Relaxed point defects in Zr2InSn3 (C2)

Each is one defect in a periodic cell, named by the atoms that it adds and removes. Nearby atoms may have rearranged, and its site needn't be the most stable one. Unless it was free, the lattice is the bulk crystal's, which may come from another functional.

One interstitial H atom (HIn6Sn18Zr12), relaxed in r2SCAN with the lattice free:
37
Lattice="0.0024 9.6512 0.0213 8.5382 -4.8235 0.0285 2.8025 4.8045 -10.0076" pbc="T T T"
Sn 5.684 6.491 -9.962
Zr 5.661 9.642 -9.983
Sn 9.927 0.749 -7.5
Zr 7.049 2.365 -7.523
Sn 4.234 4.002 -7.519
Sn 9.909 3.991 -7.458
Sn 7.086 5.572 -7.474
Zr 4.234 7.222 -7.497
Zr 9.929 7.212 -7.477
Sn 7.082 8.83 -7.475
Sn 4.206 10.398 -7.508
Zr 8.52 -0.007 -4.99
Sn 5.6 1.625 -5.01
In 8.363 3.103 -5.023
In 2.819 3.218 -5.009
Zr 5.661 4.821 -4.987
Sn 2.857 6.429 -5.016
Sn 8.523 6.492 -4.972
In 5.668 8.027 -4.979
Zr 2.802 9.63 -4.954
H 1.381 8.738 -3.886
Sn 4.274 -0.799 -2.479
Sn 7.087 0.775 -2.493
Zr 4.262 2.421 -2.483
Sn 7.106 4.028 -2.474
Sn 1.416 4.072 -2.493
Sn 4.274 5.61 -2.475
Zr 7.117 7.231 -2.469
Zr 1.416 7.275 -2.547
Sn 1.435 0.928 -2.443
Zr 8.54 -4.799 0.004
Sn 5.697 -3.138 0.006
In 8.536 -1.582 0.035
Zr 5.695 0.024 0.027
Sn 8.531 1.692 0.009
In 5.7 3.233 0.028
In 2.839 8.046 0.004
